Relaxed structures from a DFT study of the reaction As-As + H2O → As-OH + H-As of one molecule with one As-As bond in amorphous As2Se3

They can include metastable forms, forms that only their symmetry keeps from distorting, and reference structures, such as a clean host or a free molecule. Many lattices were held, and may come from another functional. Learned potentials proposed many of the starting structures, and made any amorphous part.

A cell of the film with the gas or its products, at a minimum along the reaction's path (42 As, 2 H, 1 O and 63 Se atoms), relaxed in r2SCAN+rVV10:
108
Lattice="14.5359 -0.3876 0.4641 -0.3827 14.5631 0.4318 0.491 0.4593 14.5734" pbc="T T T"
Se 4.542 5.961 0.395
As 11.543 2.267 0.487
As 1.659 10.489 0.452
O 9.314 9.19 0.63
Se 1.37 1.722 0.715
As 2.386 14.32 0.86
Se 1.602 8.144 1.101
As 7.335 1.151 1.214
H 8.899 8.489 1.164
H 9.869 9.663 1.282
Se 8.765 12.92 1.427
Se 11.677 6.981 1.482
As 6.504 12.067 1.514
Se 5.961 2.956 2.059
As 5.836 8.621 2.086
As 13.039 5.149 2.315
Se 3.095 11.153 2.317
As 13.035 8.799 2.415
As 9.232 3.849 2.486
Se 1.927 4.909 2.624
Se 7.539 6.936 2.552
As 12.854 12.193 2.676
Se 5.552 13.992 2.658
As 2.183 2.455 2.846
As 4.255 5.53 2.758
Se 8.879 1.515 3.047
Se 11.257 10.372 3.039
Se 11.506 3.6 3.372
Se 6.644 10.502 3.392
Se 4.11 7.815 3.586
Se 11.719 14.006 3.7
As 1.337 10.967 3.97
Se 0.137 2.258 4.082
Se 0.811 13.294 4.481
Se 13.684 7.936 4.56
As 7.061 6.576 4.91
As 11.555 7.067 5.32
As 1.011 4.048 5.503
Se 8.786 4.994 5.482
Se 8.257 8.563 5.603
Se 9.326 11.613 5.613
Se 2.773 10.345 5.823
As 5 12.57 5.808
Se 3.129 2.915 6.049
Se 6.847 14.143 5.954
Se 10.386 0.213 6.079
Se 12.518 5.007 6.148
As 12.256 13.906 6.069
As 11.583 11.522 6.445
Se 1.148 7.002 6.597
As 1.309 13.66 6.787
Se 10.608 2.329 7.046
Se 4.586 6.108 7.025
Se 3.626 14.173 6.995
As 8.012 12.611 7.402
Se 11.354 8.124 7.489
Se 6.045 11.139 7.508
Se 8.431 5.57 7.729
As 1.724 11.411 7.693
As 8.953 7.971 7.813
Se 14.181 9.882 7.768
Se 5.538 2.473 8.144
Se 14.468 3.218 8.077
As 13.735 5.523 8.159
As 3.21 3.176 8.445
As 2.645 6.593 8.4
As 5.779 7.458 8.661
Se 11.276 12.074 8.768
Se 3.688 8.767 8.881
Se 1.817 1.265 9.233
As 10.553 1.946 9.44
As 12.822 10.4 9.679
Se 6.422 14.111 9.74
Se 11.347 4.2 9.787
As 7.95 10.962 10.146
Se 5.538 5.588 10.161
As 6.374 1.708 10.257
Se 8.489 2.945 10.271
Se 0.391 4.727 10.81
Se 14.253 11.961 10.918
As 1.773 9.557 10.959
As 1.048 2.43 11.263
Se 6.419 9.449 11.297
Se 9.862 10.144 11.41
Se 8.868 6.658 11.527
Se 3.227 11.456 11.55
As 3.934 0.791 11.698
As 7.132 12.86 11.666
Se 3.274 3.146 11.822
Se 12.355 13.085 11.766
As 12.575 4.343 11.915
Se 2.822 7.717 12.033
As 6.595 6.208 12.22
Se 9.143 14.046 12.266
Se 12.229 2.118 12.694
As 8.325 8.729 12.653
Se 6.798 3.931 12.928
Se 14.579 9.233 13.214
Se 1.679 14.331 13.383
Se 4.104 10.826 13.596
Se 5.284 0.776 13.73
As 1.049 7.669 13.707
As 11.942 11.881 13.812
As 9.425 12.246 13.857
As 5.092 3.979 14.658
Se 10.152 4.202 14.699
Se 13.856 4.299 14.871
Se 12.764 13.703 15.131

A cell of the film with the gas or its products, at a minimum along the reaction's path (42 As, 2 H, 1 O and 63 Se atoms), relaxed in r2SCAN+rVV10:
108
Lattice="14.5359 -0.3876 0.4641 -0.3827 14.5631 0.4318 0.491 0.4593 14.5734" pbc="T T T"
As 11.502 2.287 0.526
Se 4.602 6.057 0.456
As 1.653 10.594 0.599
Se 1.313 1.775 0.706
As 2.309 14.358 0.857
As 7.282 1.234 1.236
Se 1.54 8.255 1.258
Se 8.752 13.042 1.395
As 6.502 12.142 1.507
Se 11.285 6.807 1.889
Se 5.89 3.008 2.105
As 5.921 8.671 2.11
As 12.681 8.75 2.408
As 12.933 5.09 2.455
Se 10.799 10.295 2.495
Se 3.11 11.231 2.454
As 9.224 3.842 2.6
Se 1.901 4.976 2.561
Se 7.667 7.083 2.655
Se 5.518 14.048 2.652
As 2.144 2.521 2.825
As 4.233 5.598 2.795
As 12.548 12.008 2.779
Se 8.773 1.52 3.12
Se 11.485 3.421 3.425
Se 6.699 10.596 3.386
Se 4.169 7.896 3.611
Se 11.521 13.914 3.763
As 1.301 10.94 4.027
Se 0.119 2.301 4.102
Se 0.615 13.221 4.528
Se 13.289 8.488 4.728
As 6.98 6.557 4.924
As 0.986 4.13 5.481
Se 8.755 5.044 5.532
As 11.317 7.301 5.486
Se 8.044 8.561 5.782
Se 9.276 11.516 5.787
As 4.907 12.573 5.766
Se 2.701 10.381 5.923
Se 3.121 3.046 6.042
Se 6.792 14.098 5.974
Se 12.425 5.22 6.105
As 12.122 13.953 6.112
Se 10.271 0.25 6.205
Se 1.112 7.109 6.534
As 11.531 11.583 6.605
As 1.212 13.7 6.787
Se 3.535 14.213 6.924
Se 10.562 2.392 7.092
Se 4.537 6.193 7.096
Se 5.872 11.16 7.51
As 7.875 12.561 7.489
Se 11.163 8.203 7.716
Se 8.325 5.532 7.793
As 1.659 11.486 7.768
Se 14.414 3.351 8.043
As 8.752 7.945 7.984
Se 14.138 9.862 7.974
Se 5.505 2.487 8.149
As 13.685 5.658 8.094
As 2.534 6.664 8.385
As 3.199 3.247 8.452
As 5.687 7.487 8.788
Se 11.295 12.221 8.905
Se 3.592 8.816 8.977
Se 1.76 1.353 9.172
As 10.509 2.015 9.482
Se 11.32 4.262 9.808
As 12.804 10.528 9.845
Se 6.435 14.164 9.819
As 6.333 1.774 10.291
Se 8.446 2.997 10.345
Se 5.448 5.628 10.28
As 7.684 10.902 10.297
Se 0.347 4.777 10.834
Se 14.342 12.061 10.978
As 1.824 9.613 11.058
As 0.993 2.47 11.226
Se 9.802 10.208 11.231
Se 8.895 6.594 11.567
As 3.882 0.813 11.696
Se 3.364 11.447 11.662
Se 3.216 3.162 11.826
Se 6.488 9.366 11.761
As 7.013 12.893 11.773
As 12.531 4.396 11.937
Se 12.584 13.319 11.887
Se 2.753 7.746 12.189
Se 9.147 13.891 12.242
As 6.618 6.268 12.278
Se 12.182 2.175 12.723
As 8.655 8.706 12.742
H 12.258 8.576 12.904
Se 6.774 3.972 12.988
O 11.404 8.12 13.015
Se 14.636 9.452 13.363
Se 1.62 14.36 13.372
Se 5.215 0.804 13.736
Se 4.11 10.833 13.764
As 12.062 11.963 13.836
H 11.485 7.657 13.868
As 0.974 7.823 13.863
As 9.532 12.224 13.925
As 5.057 4.08 14.694
Se 10.104 4.23 14.796
Se 13.799 4.346 14.96
Se 12.873 13.691 15.274

A cell of the film with the gas or its products, at a minimum along the reaction's path (42 As, 2 H, 1 O and 63 Se atoms), relaxed in r2SCAN+rVV10:
108
Lattice="14.5359 -0.3876 0.4641 -0.3827 14.5631 0.4318 0.491 0.4593 14.5734" pbc="T T T"
Se 4.591 5.946 0.38
As 11.545 2.129 0.535
As 1.596 10.48 0.571
Se 1.476 1.697 0.788
As 2.499 14.31 0.898
H 10.638 9.951 0.973
As 7.349 1.162 1.193
Se 1.473 8.13 1.214
Se 8.82 12.887 1.263
As 6.523 12.049 1.386
Se 11.548 6.716 1.599
Se 5.927 2.909 2.047
As 6.023 8.551 1.979
As 13.026 4.973 2.405
As 12.817 8.622 2.478
Se 2.994 11.144 2.453
As 9.298 3.758 2.594
Se 7.771 6.986 2.581
Se 5.635 13.93 2.621
Se 1.986 4.917 2.661
As 4.321 5.526 2.738
As 12.657 11.789 2.829
As 2.25 2.459 2.923
Se 8.813 1.433 3.098
Se 10.956 10.063 3.195
Se 6.687 10.527 3.262
Se 11.545 3.358 3.443
Se 4.245 7.847 3.469
Se 11.584 13.779 3.57
Se 0.165 2.249 4.096
As 1.226 10.883 4.081
Se 13.6 7.884 4.616
Se 0.577 13.184 4.566
As 7.046 6.508 4.852
As 11.47 7.071 5.424
As 0.964 4.078 5.524
Se 8.784 4.973 5.517
Se 8.115 8.524 5.67
As 4.936 12.558 5.781
Se 2.731 10.362 5.899
Se 9.253 11.486 5.862
As 12.15 13.891 5.941
Se 6.793 14.117 6.004
Se 10.297 0.182 6.064
Se 3.105 3.014 6.085
Se 12.446 5.007 6.236
As 11.554 11.551 6.574
Se 1.121 7.009 6.656
As 1.218 13.659 6.816
Se 3.539 14.225 6.84
Se 10.643 2.307 6.986
Se 4.572 6.15 7.088
As 7.891 12.612 7.539
Se 11.272 8.151 7.575
Se 5.909 11.164 7.555
Se 8.381 5.544 7.763
As 1.711 11.444 7.782
As 8.863 7.946 7.868
Se 14.181 9.854 7.964
Se 14.449 3.224 8.111
Se 5.484 2.52 8.156
As 13.703 5.522 8.219
As 3.153 3.207 8.493
As 2.617 6.599 8.46
As 5.753 7.466 8.743
Se 11.433 12.364 8.833
Se 3.658 8.774 8.979
Se 1.806 1.267 9.242
As 10.573 1.876 9.362
Se 11.317 4.127 9.803
As 12.847 10.615 9.813
Se 6.1 14.055 9.756
As 6.307 1.713 10.248
Se 8.481 2.845 10.206
As 7.627 10.88 10.165
Se 5.557 5.603 10.255
Se 0.314 4.678 10.859
Se 14.451 12.059 10.953
As 1.823 9.593 11.054
Se 9.783 10.244 11.111
As 1.006 2.379 11.288
Se 8.994 6.623 11.479
Se 6.45 9.308 11.625
As 3.904 0.82 11.724
Se 3.356 11.423 11.713
As 6.824 12.791 11.663
Se 12.962 13.617 11.829
Se 3.22 3.16 11.857
As 12.505 4.237 11.956
Se 8.893 14.001 11.986
Se 2.765 7.705 12.155
As 6.726 6.214 12.253
As 8.61 8.726 12.617
Se 12.179 2.006 12.73
Se 6.898 3.916 12.922
Se 14.57 9.29 13.27
Se 1.699 14.341 13.47
As 12.107 11.402 13.559
H 8.564 11.475 13.632
As 9.691 12.503 13.626
Se 5.343 0.801 13.694
As 0.957 7.683 13.791
Se 4.097 10.752 13.802
As 5.136 3.964 14.599
O 11.289 10.161 14.602
Se 10.18 4.111 14.797
Se 13.865 4.152 14.945
Se 12.976 13.05 15.072

A cell of the film after the reaction (42 As, 2 H, 1 O and 63 Se atoms), relaxed in r2SCAN+rVV10:
108
Lattice="14.5359 -0.3876 0.4641 -0.3827 14.5631 0.4318 0.491 0.4593 14.5734" pbc="T T T"
Se 4.6 5.946 0.383
As 11.531 2.132 0.527
As 1.587 10.466 0.581
Se 1.471 1.695 0.786
As 2.492 14.308 0.879
H 10.648 9.99 0.998
As 7.347 1.154 1.186
Se 1.479 8.114 1.219
Se 8.829 12.881 1.28
As 6.531 12.048 1.392
Se 11.595 6.748 1.555
Se 5.931 2.906 2.041
As 6.027 8.554 1.983
As 13.032 4.983 2.383
As 12.856 8.637 2.478
Se 2.973 11.14 2.466
As 9.284 3.762 2.577
Se 7.781 6.992 2.577
Se 5.633 13.926 2.618
Se 1.992 4.913 2.661
As 4.329 5.523 2.74
As 12.692 11.815 2.827
As 2.249 2.454 2.922
Se 8.817 1.436 3.086
Se 11.005 10.084 3.22
Se 6.669 10.53 3.273
Se 11.536 3.39 3.435
Se 4.254 7.843 3.474
Se 11.607 13.796 3.573
Se 0.159 2.255 4.087
As 1.209 10.899 4.102
Se 13.624 7.838 4.6
Se 0.602 13.213 4.588
As 7.059 6.513 4.848
As 11.482 7.055 5.409
As 0.962 4.076 5.522
Se 8.796 4.975 5.508
Se 8.131 8.528 5.668
Se 9.247 11.514 5.831
As 4.92 12.58 5.808
Se 2.727 10.359 5.903
As 12.155 13.891 5.949
Se 6.779 14.135 6.021
Se 10.295 0.175 6.056
Se 3.099 3.001 6.085
Se 12.452 4.994 6.234
As 11.545 11.546 6.561
Se 1.122 6.999 6.667
As 1.207 13.647 6.856
Se 3.526 14.215 6.918
Se 10.625 2.302 6.977
Se 4.577 6.157 7.076
As 7.894 12.616 7.529
Se 11.284 8.141 7.559
Se 5.915 11.162 7.552
Se 8.39 5.54 7.754
As 1.698 11.419 7.793
As 8.877 7.94 7.863
Se 14.168 9.843 7.937
Se 14.443 3.211 8.105
Se 5.482 2.525 8.157
As 13.7 5.509 8.223
As 3.149 3.207 8.49
As 2.629 6.59 8.463
As 5.761 7.473 8.731
Se 11.41 12.339 8.829
Se 3.663 8.769 8.985
Se 1.804 1.269 9.258
As 10.567 1.87 9.352
Se 11.309 4.12 9.796
As 12.827 10.583 9.791
Se 6.098 14.052 9.759
As 6.303 1.711 10.247
Se 8.48 2.84 10.206
Se 5.578 5.601 10.234
As 7.638 10.885 10.161
Se 0.299 4.687 10.852
Se 14.424 12.027 10.949
As 1.819 9.575 11.066
Se 9.783 10.244 11.13
As 1.001 2.395 11.296
Se 8.995 6.63 11.497
Se 6.443 9.311 11.606
As 3.9 0.843 11.712
Se 3.332 11.418 11.725
As 6.821 12.785 11.666
Se 12.941 13.597 11.806
Se 3.213 3.183 11.855
As 12.49 4.229 11.952
Se 8.875 14.013 12.011
As 6.721 6.215 12.247
Se 2.78 7.694 12.159
As 8.592 8.733 12.627
Se 12.174 1.996 12.726
Se 6.888 3.916 12.914
Se 14.562 9.251 13.278
Se 1.692 14.358 13.449
As 12.125 11.41 13.571
H 8.566 11.482 13.647
As 9.696 12.507 13.635
Se 5.338 0.812 13.685
As 0.971 7.655 13.796
Se 4.089 10.757 13.812
As 5.133 3.965 14.598
O 11.297 10.189 14.63
Se 10.169 4.114 14.78
Se 13.853 4.152 14.926
Se 12.982 13.072 15.072

A cell of the film after the gas was taken out (42 As and 63 Se atoms), relaxed in r2SCAN+rVV10:
105
Lattice="14.5359 -0.3876 0.4641 -0.3827 14.5631 0.4318 0.491 0.4593 14.5734" pbc="T T T"
Se 4.638 6.006 0.405
As 11.557 2.238 0.484
As 1.645 10.497 0.497
Se 1.372 1.714 0.671
As 2.388 14.312 0.806
As 7.33 1.192 1.197
Se 1.577 8.164 1.171
Se 8.795 12.991 1.388
As 6.534 12.11 1.476
Se 11.44 6.836 1.612
Se 5.943 2.973 2.061
As 5.954 8.636 2.06
As 12.99 5.112 2.339
As 12.781 8.753 2.324
Se 3.093 11.173 2.349
As 9.26 3.833 2.507
Se 1.954 4.921 2.529
Se 10.889 10.28 2.512
Se 7.728 7.068 2.584
Se 5.567 14.015 2.629
As 4.282 5.555 2.749
As 12.638 12 2.729
As 2.2 2.464 2.79
Se 8.841 1.508 3.06
Se 11.523 3.481 3.358
Se 6.666 10.567 3.361
Se 4.207 7.851 3.559
Se 11.621 13.917 3.704
As 1.336 10.937 3.983
Se 0.168 2.258 4.055
Se 0.772 13.254 4.49
Se 13.399 8.332 4.617
As 7.045 6.526 4.85
As 1.048 4.073 5.44
As 11.407 7.188 5.372
Se 8.805 4.995 5.467
Se 8.115 8.525 5.704
Se 9.321 11.524 5.684
Se 2.772 10.341 5.843
As 4.957 12.594 5.822
Se 3.17 2.959 5.998
Se 6.835 14.128 5.988
Se 10.341 0.234 6.122
Se 12.508 5.128 6.06
As 12.196 13.925 6.061
Se 1.181 7.056 6.478
As 11.579 11.547 6.503
As 1.247 13.623 6.798
Se 4.604 6.117 7.024
Se 10.622 2.356 7.058
Se 3.56 14.141 7.072
As 7.982 12.568 7.426
Se 5.99 11.138 7.498
Se 11.234 8.136 7.585
Se 8.379 5.491 7.723
As 1.7 11.381 7.706
As 8.832 7.901 7.899
Se 14.167 9.793 7.852
Se 14.492 3.305 8.014
As 13.759 5.612 8.048
Se 5.57 2.451 8.105
As 2.615 6.619 8.324
As 3.256 3.2 8.4
As 5.763 7.441 8.689
Se 11.331 12.129 8.819
Se 3.682 8.764 8.897
Se 1.829 1.304 9.155
As 10.56 1.971 9.449
As 12.843 10.425 9.742
Se 11.378 4.214 9.776
Se 6.519 14.142 9.765
As 6.395 1.741 10.248
Se 5.529 5.578 10.194
As 7.821 10.907 10.184
Se 8.502 2.97 10.303
Se 0.4 4.74 10.786
Se 14.368 11.948 10.92
As 1.827 9.525 11.002
As 1.06 2.44 11.199
Se 9.864 10.152 11.258
Se 8.915 6.609 11.509
Se 6.463 9.38 11.533
Se 3.327 11.4 11.587
As 3.95 0.795 11.651
As 7.098 12.846 11.702
Se 3.283 3.147 11.781
Se 12.586 13.185 11.822
As 12.593 4.339 11.909
Se 2.839 7.679 12.102
As 6.634 6.213 12.222
Se 9.2 13.876 12.238
Se 12.252 2.111 12.683
As 8.513 8.697 12.665
Se 6.816 3.934 12.943
Se 14.631 9.26 13.256
Se 1.69 14.334 13.32
Se 5.289 0.782 13.688
Se 4.116 10.8 13.679
As 1.055 7.682 13.772
As 12.098 11.889 13.816
As 9.571 12.188 13.91
As 5.098 4.028 14.654
Se 10.167 4.182 14.714
Se 13.87 4.276 14.901
Se 12.935 13.648 15.203

A cell of the film with the gas or its products, at a minimum along the reaction's path (42 As, 2 H, 1 O and 63 Se atoms), relaxed in r2SCAN+rVV10:
108
Lattice="14.4986 0.0658 0.3982 0.066 14.5726 -0.5141 0.3982 -0.5143 14.3585" pbc="T T T"
Se 4.511 5.574 0.129
As 11.919 3.508 0.339
Se 7.859 3.314 0.423
Se 8.578 13.677 0.436
As 0.858 14.034 0.626
Se 12.507 7.105 0.762
As 0.091 5.926 0.868
As 8.813 8.642 1.178
Se 0.351 11.737 1.296
Se 3.164 14.213 1.26
Se 11.073 1.596 1.54
Se 2.772 3.341 1.454
Se 13.853 3.704 1.746
Se 3.995 10.319 1.716
Se 10.127 10.558 1.684
As 5.022 4.129 1.95
As 7.09 12.928 2.163
As 9.001 2.438 2.416
As 3.494 8.09 2.592
As 9.833 4.795 2.732
Se 1.149 8.614 2.727
Se 6.879 8.49 2.764
Se 5.938 0.459 3.071
Se 11.584 13.197 3.079
Se 0.193 6.52 3.21
As 5.514 10.496 3.568
Se 7.683 5.245 3.712
Se 10.304 7.896 3.656
As 13.852 12.601 3.745
As 2.266 3.715 3.814
As 2.233 -0.051 3.978
Se 4.181 5.158 4.059
Se 8.301 13.188 4.247
As 8.23 7.499 4.594
Se 3.718 12.96 4.597
Se 11.244 4.534 4.661
Se 13.133 10.511 4.695
Se 4.295 8.833 4.817
As 10.958 11.61 4.832
Se 13.592 1.636 4.925
Se 3.431 1.826 4.877
As 11.194 2.169 5.073
As 1.853 11.664 5.442
As 6.55 0.203 5.509
Se 7.632 2.348 5.601
Se 7.681 10.394 6.367
Se 11.259 13.345 6.526
Se 2.374 6.73 6.674
As 2.027 4.375 6.811
Se 0.83 13.4 6.84
As 6.137 12.051 7.052
As 13.773 2.092 7.281
Se 14.127 4.491 7.306
Se 10.98 6.861 7.287
Se 3.062 10.783 7.33
Se 11.393 2.382 7.52
Se 14.13 8.804 7.611
Se 8.08 4.968 7.653
Se 7.66 13.901 7.709
Se 10.826 10.119 7.927
As 8.102 2.568 7.963
Se 3.857 0.026 8.194
As 12.279 12.039 8.257
As 7.894 9.083 8.444
As 0.826 7.098 8.49
As 2.454 12.853 8.547
As 10.07 5.373 8.938
As 12.12 8.322 8.852
Se 5.515 8.994 9.013
Se 5.961 2.573 9.053
Se 2.705 4.144 9.156
As 5.825 11.331 9.471
As 5.797 0.24 9.647
Se 2.174 8.496 9.893
Se 8.15 10.94 9.94
Se 11.314 13.318 10.062
As 0.762 3.211 10.157
Se 9.165 7.001 10.558
Se 14.258 11.039 10.589
Se 4.992 5.849 10.721
Se 1.627 1.001 10.767
H 2.431 11.002 11.106
O 3.404 11.004 11.122
As 13.421 13.25 11.284
As 2.862 6.741 11.436
Se 8.813 3.697 11.477
Se 12.17 5.21 11.647
H 3.648 10.272 11.729
As 4.005 13.715 11.666
Se 8.263 0.223 12.073
As 6.093 7.562 12.054
Se 1.294 4.01 12.358
As 9.899 5.643 12.421
Se 11.947 8.844 12.495
Se 1.766 13.156 12.664
As 13.41 6.936 12.787
Se 5.778 12.575 12.84
Se 4.655 1.325 12.883
Se 13.118 1.532 12.908
As 13.889 10.287 12.87
As 0.984 1.642 13.017
As 9.626 1.998 12.978
Se 3.936 8.28 12.995
Se 12.846 12.379 13.487
As 6.615 0.197 13.896
Se 6.927 6.201 13.909
Se 7.907 9.522 13.924
As 9.792 11.023 13.919

A cell of the film with the gas or its products, at a minimum along the reaction's path (42 As, 2 H, 1 O and 63 Se atoms), relaxed in r2SCAN+rVV10:
108
Lattice="14.4986 0.0658 0.3982 0.066 14.5726 -0.5141 0.3982 -0.5143 14.3585" pbc="T T T"
Se 4.398 5.487 0.35
As 11.902 3.625 0.394
As 1.034 14.002 0.43
Se 7.806 3.508 0.582
Se 8.562 13.77 0.693
Se 12.419 7.184 0.963
As 8.679 8.711 1.279
Se 0.316 11.808 1.313
Se 3.281 14.212 1.261
As 14.528 6.104 1.41
Se 11.023 1.714 1.578
Se 2.809 3.305 1.613
Se 4.037 10.382 1.584
Se 13.87 3.765 1.775
Se 10.085 10.532 1.87
As 5.04 4.142 2.19
As 6.909 13.058 2.288
As 8.997 2.588 2.529
As 3.196 8.296 2.504
Se 0.84 8.822 2.667
As 9.849 4.936 2.87
Se 6.802 8.502 2.986
Se 11.479 13.289 3.049
Se 5.916 0.648 3.285
Se 0.149 6.674 3.343
As 5.402 10.532 3.598
Se 10.429 7.977 3.72
As 13.759 12.73 3.73
As 2.135 0.017 3.878
As 2.187 3.846 3.911
Se 7.774 5.356 4.005
Se 4.149 5.208 4.224
Se 8.049 13.079 4.436
Se 3.534 13.086 4.644
Se 11.411 4.651 4.677
As 8.397 7.646 4.731
Se 3.895 9.06 4.727
Se 13.012 10.653 4.71
As 10.841 11.763 4.848
Se 13.706 1.766 4.922
Se 3.157 1.879 5.02
As 11.312 2.297 5.118
As 1.66 11.859 5.55
As 6.542 0.317 5.687
Se 7.918 2.272 5.803
Se 7.269 10.341 6.393
Se 11.164 13.5 6.527
Se 2.234 6.921 6.765
Se 5.933 6.848 6.887
As 2.113 4.509 6.991
As 5.942 12.228 7.207
Se 0.806 13.504 7.164
As 13.933 2.118 7.287
Se 11.22 6.919 7.336
Se 3.069 10.938 7.256
Se 14.227 4.524 7.472
Se 11.568 2.482 7.559
Se 8.538 4.796 7.731
Se 14.071 9.102 7.661
As 7.548 8.357 7.833
Se 7.73 13.853 7.891
Se 10.566 10.286 8.104
As 8.345 2.423 8.187
As 12.136 12.139 8.248
Se 3.952 0.103 8.329
As 4.34 8.047 8.286
As 0.678 7.393 8.594
As 2.588 12.888 8.68
As 12.033 8.556 8.918
O 5.495 11.854 8.901
As 10.451 5.391 9.035
Se 6.152 2.612 9.163
H 4.134 6.821 9.17
H 5.828 10.969 9.216
Se 2.818 4.223 9.304
As 5.91 0.296 9.798
Se 6.21 8.898 9.766
Se 11.324 13.587 10.008
Se 2.025 8.7 10.139
As 0.863 3.275 10.292
Se 9.395 7.109 10.446
Se 14.146 11.208 10.526
Se 1.658 1.032 10.858
As 13.413 13.426 11.244
Se 4.557 5.949 11.444
Se 8.854 3.985 11.61
As 2.332 6.832 11.729
As 4.208 13.715 11.652
Se 12.309 5.393 11.827
Se 8.38 0.453 12.229
As 10.013 5.945 12.444
Se 1.391 3.955 12.553
Se 11.995 9.017 12.646
Se 2.087 12.806 12.562
As 5.396 7.842 12.664
As 13.947 10.499 12.837
Se 13.074 1.689 12.922
Se 6.014 12.648 12.853
Se 4.659 1.325 13.001
As 13.439 7.139 13.043
As 0.934 1.63 13.111
As 9.635 2.302 13.142
Se 3.107 8.274 13.509
Se 12.893 12.575 13.47
As 6.704 0.291 14.008
Se 7.938 9.634 14
Se 6.636 6.439 14.179
As 9.817 11.142 14.157

A cell of the film after the reaction (42 As, 2 H, 1 O and 63 Se atoms), relaxed in r2SCAN+rVV10:
108
Lattice="14.4986 0.0658 0.3982 0.066 14.5726 -0.5141 0.3982 -0.5143 14.3585" pbc="T T T"
As 11.808 3.517 0.316
Se 4.298 5.193 0.267
As 1 13.794 0.341
Se 7.675 3.259 0.54
Se 8.558 13.583 0.509
Se 12.456 7.115 0.837
Se 0.33 11.593 1.244
Se 3.245 14.014 1.167
As 8.984 8.575 1.303
As 14.506 5.946 1.352
Se 10.953 1.588 1.483
Se 2.487 3.146 1.614
Se 13.696 3.674 1.8
Se 3.938 10.232 1.829
Se 10.25 10.52 1.757
As 4.762 3.864 2.156
As 7.03 12.919 2.243
As 8.937 2.418 2.481
As 3.546 7.929 2.615
As 9.764 4.774 2.807
Se 6.965 8.579 2.775
Se 1.211 8.501 2.86
Se 5.869 0.479 3.03
Se 11.577 13.251 3.037
As 2.076 -0.055 3.748
Se 7.606 5.324 3.715
Se 14.603 6.537 3.698
As 5.458 10.432 3.681
As 13.84 12.55 3.66
Se 10.318 7.899 3.779
As 2 3.687 3.95
Se 3.939 5.126 4.143
Se 8.238 13.333 4.312
As 8.196 7.544 4.646
Se 13.025 10.497 4.629
Se 3.391 12.976 4.556
Se 11.141 4.523 4.767
Se 4.416 8.598 4.827
As 10.896 11.685 4.787
Se 3.171 1.759 4.903
Se 13.532 1.68 5.114
As 11.128 2.166 5.224
As 6.442 0.383 5.444
Se 7.438 2.554 5.539
As 1.545 11.786 5.531
Se 7.629 10.57 6.371
Se 11.245 13.378 6.508
Se 2.278 6.783 6.812
As 6.131 12.421 6.833
As 1.914 4.43 6.982
Se 3.11 10.852 7.109
Se 0.776 13.456 7.154
Se 10.993 6.92 7.344
As 13.684 2.139 7.473
Se 14.022 4.546 7.547
Se 11.295 2.406 7.665
Se 7.967 5.158 7.674
Se 14.054 8.906 7.68
Se 7.732 14.118 7.668
As 8.009 2.748 7.893
Se 10.646 10.201 8.14
Se 3.855 0.144 8.163
As 7.578 8.986 8.231
As 12.223 12.037 8.248
Se 5.243 8.415 8.401
O 5.541 12.06 8.484
As 2.661 12.818 8.531
As 0.771 7.274 8.627
As 12.031 8.402 8.949
As 9.98 5.454 8.96
Se 5.945 2.707 9.107
H 6.267 11.689 9.057
Se 2.679 4.158 9.291
As 5.816 0.347 9.606
H 4.446 10.845 10.042
Se 11.419 13.512 9.979
Se 2.131 8.619 10.147
Se 7.462 10.35 10.233
As 0.776 3.137 10.272
As 5.13 9.548 10.507
Se 14.201 11.082 10.481
Se 9.148 7.12 10.552
Se 1.638 0.916 10.848
Se 4.739 5.883 11.202
As 13.485 13.292 11.246
Se 8.678 3.851 11.573
As 4.18 13.574 11.594
Se 12.091 5.244 11.714
As 2.534 6.712 11.66
Se 8.331 0.308 12.102
As 9.832 5.799 12.442
Se 1.314 3.855 12.517
Se 12 8.876 12.527
Se 2.071 12.628 12.464
As 5.647 7.532 12.736
As 13.977 10.316 12.774
Se 5.949 12.436 12.788
Se 13.028 1.554 12.877
As 13.381 6.93 12.866
Se 4.641 1.161 12.996
As 0.884 1.524 13.082
As 9.526 2.168 13.067
Se 12.931 12.389 13.443
Se 3.371 8.046 13.508
Se 8.15 9.34 13.841
As 6.706 0.082 13.921
As 9.901 10.96 13.992
Se 6.651 5.993 14.292
